Relaxed surfaces of Bi2Ge3Te6 (R3m)

Miller indices refer to the conventional cell with roughly a = 4.3 Å, c = 65.7 Å. A slab's termination, or an adsorbate's site, needn't be the most stable one. Unless it was free, the lattice is the bulk crystal's, which may come from another functional.

A (1 1 -2 15) slab (12 Bi, 18 Ge and 36 Te atoms), relaxed in r2SCAN+rVV10 with the first 24 atoms held:
66
Lattice="7.3473 0 0 -1.2246 24.021 0 0 0 25.7129" pbc="T T F"
Te 1.225 7.206 10.871
Te 2.449 2.738 11.036
Ge 3.674 17.75 11.331
Te 2.449 22.63 11.368
Ge 4.898 13.585 11.646
Bi 0 4.353 11.831
Bi 6.123 9.085 11.795
Te 1.225 18.987 11.94
Ge 0 23.872 11.979
Te 2.449 14.84 12.263
Te 3.674 10.721 12.6
Te 4.898 6.269 12.774
Te 6.123 1.802 12.939
Ge 0 16.814 13.234
Te 6.123 21.694 13.272
Ge 1.225 12.649 13.549
Bi 3.674 3.417 13.734
Bi 2.449 8.149 13.698
Te 4.898 18.051 13.843
Ge 3.674 22.935 13.882
Te 6.123 13.904 14.166
Te 0 9.785 14.503
Te 1.225 5.333 14.677
Te 2.449 0.865 14.842
Te 2.545 4.89 7.12
Te 3.77 0.523 7.763
Ge 3.532 19.123 7.801
Bi 0.138 6.179 7.966
Ge 4.804 15.205 8.028
Bi 6.13 11.326 8.117
Te 1.311 20.512 8.172
Te 2.49 16.539 8.379
Ge 1.566 1.725 8.506
Te 3.622 12.711 8.588
Te 5.05 8.683 8.798
Te 6.187 3.763 9.024
Ge 0.031 18.603 9.515
Te -1.155 23.575 9.522
Bi 3.695 5.256 9.77
Ge 1.212 14.515 9.847
Bi 2.475 10.057 9.983
Te 4.937 19.854 10.078
Ge 4.96 0.742 10.155
Te 6.107 15.751 10.415
Te 0.012 11.745 10.763
Ge 3.63 15.924 15.095
Te 2.455 20.789 15.064
Ge 4.754 11.604 15.471
Te 1.195 17.132 15.672
Ge 0.012 22.047 15.695
Bi -0.04 2.408 15.808
Bi 6.013 7.275 15.787
Te 2.371 12.902 16.016
Te 3.581 8.777 16.428
Te 4.753 4.008 16.655
Ge -0.36 14.961 16.658
Te 6.126 20.035 16.938
Ge 0.851 10.661 17.062
Te 4.969 23.979 17.141
Ge 3.909 21.417 17.346
Te 4.828 16.252 17.444
Bi 3.529 1.479 17.532
Bi 2.062 5.868 17.567
Te 5.983 11.916 17.809
Te -0.133 7.669 18.376
Te 1.054 3.268 18.533

A (12-38) slab (16 Bi, 24 Ge and 48 Te atoms), relaxed in r2SCAN+rVV10 with the first 33 atoms held:
88
Lattice="11.2232 0 0 3.2066 21.869 0 0 0 25.3241" pbc="T T F"
Te 9.62 15.037 10.774
Ge 12.025 12.815 10.862
Te 5.612 8.322 11.029
Te 3.207 11.373 11.084
Te 10.422 4.638 11.335
Ge 8.017 6.885 11.252
Te 4.008 0.986 11.647
Ge 1.603 3.182 11.555
Bi 9.62 20.98 11.795
Te 12.025 18.837 11.896
Bi 3.207 16.654 11.991
Te 5.612 14.801 12.142
Ge 8.017 12.58 12.23
Te 1.603 8.087 12.398
Te 10.422 11.138 12.452
Ge 4.008 6.65 12.62
Te 6.413 4.403 12.704
Ge 8.818 2.947 12.923
Te 11.223 0.751 13.016
Bi 5.612 20.745 13.163
Te 8.017 18.602 13.265
Bi 10.422 16.419 13.359
Te 12.827 14.566 13.511
Ge 4.008 12.345 13.599
Te 8.818 7.852 13.766
Te 6.413 10.903 13.82
Ge 11.223 6.415 13.989
Te 2.405 4.168 14.072
Ge 4.81 2.712 14.292
Te 7.215 0.516 14.384
Bi 12.827 20.509 14.532
Te 4.008 18.367 14.633
Bi 6.413 16.184 14.728
Te 11.068 5.321 7.41
Te 4.811 1.839 7.502
Ge 1.953 3.805 7.645
Te 12.849 19.644 7.656
Bi 10.273 21.833 7.729
Te 6.517 15.65 7.846
Bi 4.078 17.321 7.833
Te 2.277 8.69 8.505
Te 11.097 11.806 8.566
Ge 8.964 13.355 8.611
Te 0.67 1.529 8.653
Te 7.227 5.109 8.678
Ge 4.417 7.191 8.83
Ge 9.509 3.701 8.881
Bi 11.272 17.496 9.018
Te 8.866 19.612 9.011
Bi 6.348 21.836 8.954
Te 2.353 15.482 9.275
Te 9.556 8.515 9.751
Te 7.175 11.641 9.812
Ge 11.85 7.126 9.933
Ge 4.904 13.223 9.865
Ge 5.668 3.391 10.034
Te 3.2 4.87 9.972
Bi 13.617 21.04 10.144
Te 8.047 1.189 10.274
Te 4.818 18.971 10.321
Bi 7.213 16.742 10.404
Te 8.85 14.33 14.893
Ge 11.186 12.062 14.982
Te 4.762 7.567 15.135
Te 2.418 10.659 15.078
Ge 7.172 6.113 15.279
Te 9.627 3.804 15.45
Ge 0.57 1.991 15.519
Te 3.251 0.01 15.855
Bi 8.73 19.704 16.006
Ge 7.359 11.781 16.224
Bi 2.512 15.588 16.199
Te 11.21 17.803 16.196
Ge 3.093 5.772 16.312
Te 12.051 7.32 16.419
Te 9.643 10.386 16.415
Te 5.006 14.066 16.518
Ge 7.792 2.075 16.675
Te 5.633 3.599 16.683
Te 13.608 21.801 17.115
Ge 3.626 11.774 17.293
Te 7.122 17.652 17.349
Bi 4.752 20.01 17.25
Bi 9.793 15.554 17.441
Ge 10.324 5.516 17.669
Te 8.136 6.948 17.663
Te 5.731 10.261 17.7
Te 12.105 13.775 17.729

A (11-29) slab (12 Bi, 18 Ge and 36 Te atoms), relaxed in r2SCAN+rVV10 with the first 24 atoms held:
66
Lattice="7.3473 0 0 -1.2246 22.4729 0 0 0 26.3771" pbc="T T F"
Bi 0 13.061 11.01
Ge 1.225 21.527 11.298
Te 3.674 7.321 11.527
Te 4.898 15.109 11.615
Te 0 0.396 11.694
Ge 1.225 8.648 11.919
Bi 2.449 17.118 12.208
Ge 4.898 2.505 12.317
Te 6.123 10.734 12.535
Te 2.449 3.828 12.708
Te 0 18.866 12.724
Bi 3.674 12.46 13.045
Ge 4.898 20.927 13.333
Te 0 6.721 13.562
Te 1.225 14.508 13.649
Te 2.449 22.268 13.729
Ge 4.898 8.048 13.953
Bi 6.123 16.517 14.242
Ge 1.225 1.905 14.351
Te 2.449 10.133 14.569
Te 6.123 3.227 14.742
Te 3.674 18.266 14.758
Bi 0 11.86 15.079
Ge 1.225 20.326 15.367
Te 5.084 16.581 7.417
Ge 2.295 0.048 7.497
Te 0.122 1.513 7.738
Te 3.668 8.635 7.713
Bi 2.601 18.405 8.129
Ge 1.455 9.909 8.311
Te -0.052 20.078 8.286
Te 6.363 12.373 8.363
Ge 4.609 3.503 8.59
Te 2.413 4.958 8.823
Bi 4.104 14.166 8.787
Ge 5.056 22.093 9.25
Te 1.36 16.084 9.442
Te -0.01 7.947 9.585
Te 3.745 1.002 9.696
Ge 4.898 9.3 9.985
Bi 6.173 17.844 10.003
Ge 1.17 3.074 10.277
Te 2.527 11.517 10.383
Te 3.674 19.512 10.638
Te 6.093 4.398 10.726
Te 3.714 6.115 15.492
Te 6.122 21.627 15.773
Te 4.931 13.96 15.881
Ge 1.27 7.43 15.952
Ge 4.854 1.25 16.351
Bi 2.26 15.604 16.532
Te 6.101 9.399 16.618
Te 2.447 2.631 16.698
Te -0.03 17.565 16.885
Bi 3.502 11.097 17.231
Ge 4.474 19.392 17.189
Te 0.065 5.551 17.452
Ge 5.17 6.923 17.701
Te 2.397 20.963 17.7
Ge 0.924 0.716 17.965
Te 1.063 12.885 17.955
Bi 5.915 15.42 18.325
Te 6.11 2.103 18.551
Te 2.47 8.85 18.784
Te 3.542 16.992 18.848
Bi -0.045 10.129 19.176

A (1 1 -2 18) slab (12 Bi, 18 Ge and 36 Te atoms), relaxed in r2SCAN+rVV10 with the first 25 atoms held:
66
Lattice="7.3473 0 0 2.4491 25.0298 0 0 0 25.2254" pbc="T T F"
Bi 6.123 8.899 10.69
Ge 4.898 13.397 10.883
Ge 3.674 17.574 10.886
Te 6.123 1.549 11.277
Te 2.449 22.437 11.294
Te 4.898 6.017 11.451
Te 3.674 10.469 11.617
Te 2.449 14.601 11.594
Te 8.572 18.761 11.587
Ge 7.347 23.628 11.997
Bi 3.674 3.1 12.192
Bi 2.449 7.82 12.516
Ge 1.225 12.319 12.709
Ge 7.347 16.496 12.712
Te 2.449 0.471 13.103
Te 6.123 21.359 13.12
Te 1.225 4.938 13.278
Te 7.347 9.39 13.443
Te 6.123 13.523 13.42
Te 4.898 17.683 13.413
Ge 3.674 22.55 13.824
Bi 7.347 2.021 14.018
Bi 6.123 6.742 14.343
Ge 4.898 11.24 14.536
Ge 3.674 15.417 14.539
Ge 4.679 15.224 7.515
Ge 3.438 19.175 7.534
Te 6.312 4.142 7.573
Te 4.026 12.626 7.83
Te 5.087 8.517 7.856
Te 2.396 16.582 7.947
Te 2.547 24.61 7.908
Te 8.602 20.602 8.021
Bi 4.126 5.845 8.511
Ge 5.22 0.73 8.752
Bi 2.523 10.333 8.907
Ge 8.546 14.34 9.165
Ge 7.332 18.564 9.172
Te 2.574 2.807 9.514
Te 6.161 23.485 9.542
Te 1.274 7.26 9.72
Te 4.9 19.781 9.834
Te 7.306 11.578 9.877
Te 6.114 15.643 9.878
Bi 7.513 4.375 10.208
Ge 3.75 24.681 10.267
Te 2.453 20.272 14.827
Te 8.584 24.339 14.89
Te 8.592 16.595 15.174
Te 4.913 3.801 15.311
Te 2.463 12.398 15.271
Te 3.683 8.187 15.458
Ge 7.342 21.429 15.569
Bi 3.604 0.796 15.81
Ge 1 10.179 16.03
Ge 7.028 14.31 15.978
Bi 2.581 5.626 16.364
Te 6.085 19.338 16.681
Te 6.152 11.394 16.91
Te 4.868 15.553 16.898
Te 5.014 23.205 16.983
Te 1.026 2.214 17.08
Te 7.167 7.008 17.228
Ge 3.846 20.63 17.178
Bi 2.487 24.551 17.55
Bi 5.322 4.893 17.977

A (1 2 -3 11) slab (16 Bi, 24 Ge and 48 Te atoms), relaxed in r2SCAN+rVV10 with the first 44 atoms held:
88
Lattice="11.2232 0 0 -4.0083 22.1464 0 0 0 24.1622" pbc="T T F"
Te 0 5.78 9.933
Te 4.81 2.085 10.011
Ge 6.413 10.275 10.043
Ge 7.215 0.617 10.14
Ge 2.405 4.332 10.066
Te 4.008 12.498 10.093
Bi 1.603 14.356 10.056
Te -0.802 16.54 10.096
Bi -3.207 18.686 10.128
Te 5.612 20.566 10.096
Te 8.818 8.822 10.176
Te 7.215 5.461 11.284
Te 0.802 1.765 11.362
Ge 9.62 4.013 11.417
Ge 2.405 9.956 11.395
Te 0 12.178 11.444
Bi -2.405 14.037 11.407
Te 6.413 16.221 11.448
Te 1.603 20.247 11.448
Ge 3.207 0.298 11.491
Te 4.81 8.503 11.527
Bi 4.008 18.366 11.479
Te 3.207 5.142 12.635
Te 8.017 1.446 12.713
Ge -1.603 9.637 12.746
Ge 5.612 3.693 12.769
Te 7.215 11.859 12.795
Bi 4.81 13.718 12.759
Te 2.405 15.902 12.799
Bi 0 18.047 12.83
Te -2.405 19.928 12.799
Ge 6.413 22.125 12.842
Te 0.802 8.184 12.878
Te -0.802 4.823 13.987
Te 4.008 1.127 14.065
Ge 1.603 3.374 14.12
Ge 5.612 9.317 14.097
Te 3.207 11.54 14.147
Bi 0.802 13.398 14.11
Te 8.017 7.864 14.23
Te -1.603 15.583 14.15
Bi 7.215 17.728 14.182
Te 4.81 19.609 14.15
Ge 2.405 21.806 14.194
Te 1.545 2.63 7.436
Te 7.9 6.273 7.443
Te 0.966 13.465 7.353
Bi -1.46 15.072 7.369
Te 7.308 17.424 7.435
Te 2.41 21.356 7.398
Bi 4.707 19.461 7.503
Ge 3.645 1.066 7.705
Ge 10.005 4.692 7.735
Te 5.49 9.45 7.681
Ge 3.339 10.977 7.828
Bi 5.734 15.165 8.51
Te -1.735 20.937 8.517
Te 8.79 2.333 8.595
Te 8.02 13.109 8.613
Te 3.249 17.173 8.588
Te 3.977 6.043 8.673
Bi 0.756 19.371 8.706
Ge -0.036 0.977 8.839
Ge 6.282 4.71 8.841
Te 1.568 9.166 8.923
Ge -0.698 10.752 9.064
Ge 8.673 2.912 15.054
Te 6.432 4.489 15.246
Ge 1.743 8.943 15.325
Te -0.017 0.686 15.377
Ge -1.883 21.054 15.362
Te 4.053 7.61 15.496
Bi 8.109 12.742 15.535
Te 0.84 19.028 15.617
Te 5.585 14.943 15.675
Bi 3.109 16.886 15.658
Te -0.616 11.204 15.775
Ge 4.638 2.687 16.337
Te 2.479 4.199 16.497
Ge 9.241 8.886 16.468
Ge 5.419 21.041 16.483
Te 7.214 0.354 16.649
Te 0.14 7.364 16.753
Bi 4.164 12.619 16.762
Te 1.503 14.721 16.808
Te -3.244 18.86 16.834
Bi -0.875 17.06 16.855
Te 6.481 10.836 16.953

A (11-29) slab (12 Bi, 18 Ge and 36 Te atoms), relaxed in r2SCAN+rVV10 with the first 24 atoms held:
66
Lattice="7.3473 0 0 -1.2246 22.4729 0 0 0 26.3763" pbc="T T F"
Ge 4.898 12.852 11.009
Bi 6.123 21.321 11.298
Ge 1.225 6.709 11.408
Te 2.449 14.937 11.625
Te 4.898 0.597 11.815
Te 6.123 8.032 11.798
Bi 0 16.664 12.135
Ge 2.449 2.658 12.423
Te 3.674 10.925 12.652
Te 4.898 18.712 12.739
Te 0 3.999 12.819
Ge 1.225 12.251 13.044
Bi 2.449 20.721 13.333
Ge 4.898 6.109 13.442
Te 6.123 14.337 13.659
Te 2.449 7.431 13.832
Te 0 22.469 13.849
Bi 3.674 16.064 14.169
Ge 6.123 2.057 14.457
Te 0 10.324 14.686
Te 1.225 18.111 14.774
Te 3.674 3.398 14.853
Ge 4.898 11.651 15.078
Bi 6.123 20.12 15.367
Bi -0.024 0.477 7.274
Te 2.575 16.409 7.382
Te 4.874 1.956 7.595
Ge 1.022 7.572 7.74
Te 6.169 9.023 7.869
Bi 0.162 17.845 8.011
Te 5.056 20.447 8.383
Ge 2.257 3.797 8.541
Te -0.075 5.147 8.714
Te 3.725 12.203 8.704
Bi 2.561 22.166 9.158
Ge 1.522 13.515 9.308
Te 6.202 15.611 9.437
Ge 4.9 7.306 9.465
Te 1.26 1.441 9.772
Te 2.448 8.622 9.866
Bi 3.694 17.199 9.937
Ge 6.049 3.27 10.421
Te 1.23 19.316 10.472
Te 0.044 11.556 10.673
Te 3.609 4.593 10.809
Ge 1.173 5.557 15.41
Te 6.091 6.846 15.783
Te 2.487 13.747 15.799
Te 3.629 21.732 15.975
Bi -0.02 15.405 16.415
Ge 2.28 1.097 16.615
Te 3.669 9.725 16.579
Te -0.038 2.687 16.854
Te 4.787 17.217 16.885
Ge 1.219 11.062 17.034
Ge 4.529 4.813 17.119
Bi 2.136 19.119 17.557
Te 2.367 6.206 17.705
Te -0.076 21.089 17.932
Ge 5.813 0.762 18.14
Te 6.204 13.23 18.137
Bi 3.586 14.863 18.276
Te -0.047 9.275 18.556
Te 3.613 2.095 18.721
Ge 5.112 10.729 18.722
Te 1.045 16.752 18.935

A (02-27) slab (12 Bi, 18 Ge and 36 Te atoms), relaxed in r2SCAN+rVV10 with the first 27 atoms held:
66
Lattice="4.242 0 0 2.121 43.9505 0 0 0 26.7403" pbc="T T F"
Ge 2.121 11.949 11.279
Bi 2.121 37.942 11.454
Bi 4.242 20.235 11.679
Ge 2.121 2.274 11.853
Ge 2.121 27.898 11.954
Te 4.242 10.353 12.211
Te 4.242 35.937 12.304
Te 2.121 17.941 12.471
Te 2.121 43.879 12.635
Te 4.242 25.502 12.726
Te 2.121 7.156 12.823
Ge 2.121 33.566 13.081
Bi 4.242 15.608 13.256
Bi 4.242 41.852 13.48
Ge 2.121 23.891 13.654
Ge 4.242 5.565 13.756
Te 4.242 31.97 14.012
Te 2.121 13.604 14.106
Te 2.121 39.558 14.273
Te 4.242 21.545 14.436
Te 2.121 3.168 14.528
Te 2.121 28.773 14.625
Ge 4.242 11.232 14.883
Bi 4.242 37.225 15.057
Bi 2.121 19.518 15.282
Ge 4.242 1.558 15.456
Ge 4.242 27.182 15.557
Te 4.242 23.443 7.311
Ge 4.242 12.895 7.929
Bi 2.121 21.526 8.048
Te 2.121 11.211 8.649
Te 4.242 18.982 8.949
Te 2.121 0.885 9.098
Te 4.242 7.833 9.421
Te 2.121 26.446 9.473
Bi 2.121 16.644 9.595
Bi 2.121 42.926 9.811
Ge 4.242 34.545 9.899
Ge 4.242 24.733 9.971
Te 4.242 14.456 10.203
Ge 2.121 6.379 10.261
Te 2.121 32.806 10.451
Te 2.121 22.367 10.929
Te 4.242 40.352 10.85
Te 4.242 3.842 11.066
Te 4.242 29.418 11.224
Te 2.121 9.704 15.634
Te 4.242 17.176 15.872
Te 2.121 35.171 15.921
Te 4.242 6.395 16.427
Te 2.121 24.574 16.427
Te 4.242 43.076 16.487
Ge 4.242 32.519 16.674
Ge 2.121 4.701 16.935
Bi 2.121 14.582 16.949
Ge 4.242 22.748 16.909
Te 2.121 30.77 17.111
Bi 2.121 40.828 17.146
Te 4.242 12.757 17.775
Te 4.242 38.617 17.803
Te 4.242 2.3 18.142
Te 4.242 27.671 18.289
Ge 2.121 0.587 18.787
Bi 2.121 36.024 18.804
Ge 2.121 25.974 18.877
Te 4.242 34.24 19.694

A (1 1 -2 21) slab (12 Bi, 18 Ge and 36 Te atoms), relaxed in r2SCAN+rVV10 with the first 25 atoms held:
66
Lattice="7.3473 0 0 -1.2246 26.172 0 0 0 24.6923" pbc="T T F"
Te 6.123 25.824 10.476
Te 0 7.49 10.723
Te 6.123 3.803 10.759
Bi 6.123 18.995 10.923
Te 6.123 11.623 10.995
Ge 4.898 23.469 11.429
Ge 4.898 8.629 11.508
Te 4.898 16.067 11.481
Ge 4.898 1.464 11.723
Bi 3.674 13.106 12.016
Te 3.674 20.497 11.957
Te 2.449 24.621 12.222
Te 2.449 2.599 12.506
Te 3.674 6.286 12.47
Te 2.449 10.42 12.742
Bi 2.449 17.792 12.669
Te 1.225 14.864 13.228
Ge 1.225 22.266 13.176
Ge 1.225 7.426 13.255
Ge 1.225 0.261 13.47
Te 0 19.294 13.703
Bi 0 11.902 13.763
Te 6.123 23.418 13.969
Te 0 5.083 14.217
Te 6.123 1.396 14.252
Te 6.176 6.263 7.338
Te 6.292 14.524 7.414
Te -0.319 9.19 7.459
Bi -0.626 22.638 7.74
Te 5.079 18.796 8.067
Ge 4.632 25.724 8.137
Ge 4.89 4.274 8.401
Ge 5.042 10.724 8.398
Te 3.908 23.049 8.39
Bi 4.009 15.93 8.548
Te 3.528 0.74 8.681
Te 2.454 4.973 9.075
Te 3.566 8.55 9.064
Te 2.586 13.06 9.138
Bi 2.665 20.225 9.178
Ge 1.022 24.647 9.443
Ge 1.142 9.746 9.735
Te 1.256 17.447 9.824
Ge 1.312 2.7 10.009
Bi 0.12 14.353 10.024
Te 0.051 21.704 10.384
Te 6.122 9.169 14.415
Bi 6.033 16.488 14.572
Ge 3.59 25.195 14.75
Ge 4.885 6.229 14.936
Te 4.89 13.544 14.958
Ge 4.972 21.039 14.952
Bi 3.596 10.675 15.439
Te 3.607 17.896 15.619
Te 2.345 22.101 15.738
Te 2.527 0.088 15.892
Te 3.625 4.109 15.978
Bi 2.248 15.311 16.084
Te 2.552 7.942 16.431
Ge 0.798 19.595 16.405
Ge 0.237 23.825 16.363
Ge 1.39 5.376 16.571
Te 1.026 11.921 16.79
Bi 0.019 9.199 17.081
Te -0.073 16.68 17.224
Te 5.97 20.784 17.377

A (21-34) slab (16 Bi, 24 Ge and 48 Te atoms), relaxed in r2SCAN+rVV10 with the first 36 atoms held:
88
Lattice="11.2232 0 0 -1.6033 21.6326 0 0 0 26.6606" pbc="T T F"
Te 5.612 15.795 11.13
Te 8.017 19.756 11.254
Te 0.802 2.066 11.38
Te 3.207 5.64 11.538
Te 5.612 9.245 11.693
Ge 8.017 13.668 11.777
Bi -0.802 17.668 11.898
Bi 3.207 0.289 11.997
Ge 5.612 4.286 12.119
Ge 8.017 7.911 12.272
Te -0.802 12.329 12.357
Te 1.603 15.914 12.513
Te 4.008 19.874 12.638
Te 8.017 2.185 12.764
Te 10.422 5.758 12.921
Te 1.603 9.364 13.076
Ge 4.008 13.787 13.161
Bi 6.413 17.787 13.282
Bi 10.422 0.408 13.381
Ge 1.603 4.405 13.502
Ge 4.008 8.029 13.655
Te 6.413 12.448 13.74
Te 8.818 16.033 13.897
Te 0 19.993 14.021
Te 4.008 2.304 14.147
Te 6.413 5.877 14.305
Te 8.818 9.483 14.46
Ge 0 13.906 14.544
Bi 2.405 17.905 14.665
Bi 6.413 0.527 14.764
Ge 8.818 4.524 14.885
Ge 0 8.148 15.039
Te 2.405 12.567 15.124
Te 4.81 16.151 15.28
Te 7.215 20.112 15.405
Te 0 2.423 15.531
Te 1.581 1.821 7.175
Te 6.299 8.856 7.833
Bi 3.842 0.004 7.895
Ge 8.972 13.659 8.056
Te -0.026 12.277 8.343
Te 4.855 19.56 8.364
Te 8.714 1.937 8.526
Ge 8.409 7.454 8.601
Te -0.092 5.283 8.847
Bi 11.081 0.38 9.002
Te 2.347 9.046 9.067
Bi 7.192 17.271 9.135
Ge 4.902 13.703 9.277
Ge 2.011 3.841 9.502
Te 9.78 15.907 9.492
Ge 4.632 7.812 9.614
Te 7.177 12.208 9.641
Te 0.796 19.782 9.641
Te 4.817 1.913 9.93
Te 7.173 5.469 10.124
Bi 7.268 0.1 10.338
Te 9.625 9.164 10.4
Bi 3.26 17.947 10.358
Ge 0.771 13.613 10.51
Ge 9.515 4.13 10.689
Ge 0.805 7.812 10.887
Te 3.253 12.294 10.964
Te 2.411 5.93 15.797
Te 4.805 9.524 15.781
Ge 7.403 13.984 15.836
Ge 7.078 8.015 16.086
Bi 2.359 0.191 16.337
Ge 4.914 4.57 16.301
Bi 9.568 18.081 16.337
Te 9.68 12.716 16.395
Te 0.82 16.332 16.764
Te 3.222 20.111 17.046
Te 9.692 6.001 17.065
Te 0.839 9.594 17.127
Ge 3.603 14.253 17.05
Te 7.082 2.326 17.157
Ge 0.668 4.442 17.449
Bi 9.677 0.957 17.544
Ge 3.037 8.184 17.464
Te 5.781 12.957 17.715
Bi 5.755 17.835 17.671
Te 8.143 16.349 18.205
Te -0.862 20.31 18.31
Te 5.733 5.981 18.409
Ge 7.937 4.52 18.642
Bi 1.804 18.225 18.803
Te 4.072 16.522 19.581

A (12-35) slab (16 Bi, 24 Ge and 48 Te atoms), relaxed in r2SCAN+rVV10 with the first 32 atoms held:
88
Lattice="11.2232 0 0 -0.8017 21.6771 0 0 0 25.424" pbc="T T F"
Ge 0 6.886 10.755
Bi 6.413 16.683 10.876
Te 2.405 4.65 10.98
Te 8.818 14.843 11.144
Ge 4.81 3.21 11.291
Ge 0 12.632 11.372
Te 7.215 1.024 11.522
Te 2.405 11.207 11.684
Te 4.81 8.159 11.822
Bi 8.818 20.839 11.787
Te 0 18.707 12.024
Ge 7.215 6.738 12.135
Bi 2.405 16.535 12.256
Te 9.62 4.501 12.361
Te 4.81 14.695 12.524
Ge 0.802 3.062 12.672
Ge 7.215 12.484 12.752
Te 3.207 0.876 12.902
Te 9.62 11.059 13.065
Te 0.802 8.01 13.203
Bi 4.81 20.691 13.168
Te 7.215 18.559 13.405
Ge 3.207 6.59 13.516
Bi 9.62 16.386 13.637
Te 5.612 4.353 13.741
Te 0.802 14.547 13.905
Ge 8.017 2.914 14.052
Ge 3.207 12.335 14.133
Te 10.422 0.728 14.283
Te 5.612 10.91 14.445
Bi 0.802 20.543 14.549
Te 8.017 7.862 14.584
Te 7.974 1.671 7.387
Ge 0.861 13.197 7.587
Bi 9.47 21.531 7.637
Te 0.816 19.309 7.723
Te 3.024 11.748 7.769
Te 5.499 8.522 7.955
Bi 3.312 16.961 8.043
Te 10.372 4.924 8.345
Te 5.731 15.407 8.316
Ge 7.609 6.988 8.435
Te 3.916 1.436 8.655
Ge 1.283 3.431 8.764
Bi 5.516 21.517 8.912
Te 10.347 11.566 9.022
Ge 8.075 13.133 9.016
Te 8.094 19.391 9.078
Te 1.564 8.44 9.179
Bi 10.456 17.292 9.207
Te 6.343 4.734 9.493
Ge 3.858 7.115 9.493
Te 1.507 15.198 9.566
Ge 8.717 3.354 9.791
Te 0.034 1.27 10.132
Ge 3.993 12.855 10.052
Bi 1.67 20.975 10.11
Te 6.421 11.41 10.311
Te 8.831 8.307 10.522
Te 4.001 18.809 10.509
Ge 10.377 6.478 14.788
Te 3.239 18.501 14.924
Te 1.619 4.066 15.237
Te 8.028 14.334 15.342
Bi 5.56 16.19 15.321
Ge 10.596 12.157 15.486
Ge 3.948 2.438 15.599
Te 1.678 10.808 15.746
Te 6.564 0.41 15.857
Ge 6.239 6.013 15.904
Te 3.993 7.603 15.912
Bi 8.002 19.831 16.139
Te 8.873 3.992 16.423
Te 10.398 17.878 16.404
Ge 11.071 2.354 16.51
Bi 1.741 15.727 16.528
Ge 6.778 12.1 16.617
Te 4.143 14.171 16.884
Te 8.95 10.681 17.018
Te 2.416 0.332 17.08
Te 0.029 7.456 17.124
Ge 2.196 5.977 17.284
Bi 3.985 20.314 17.365
Te 6.403 17.956 17.708
Te 4.986 3.702 17.804
Bi 9.035 15.705 17.83
Ge 7.209 2.303 17.907
Te 0.112 13.953 18.101
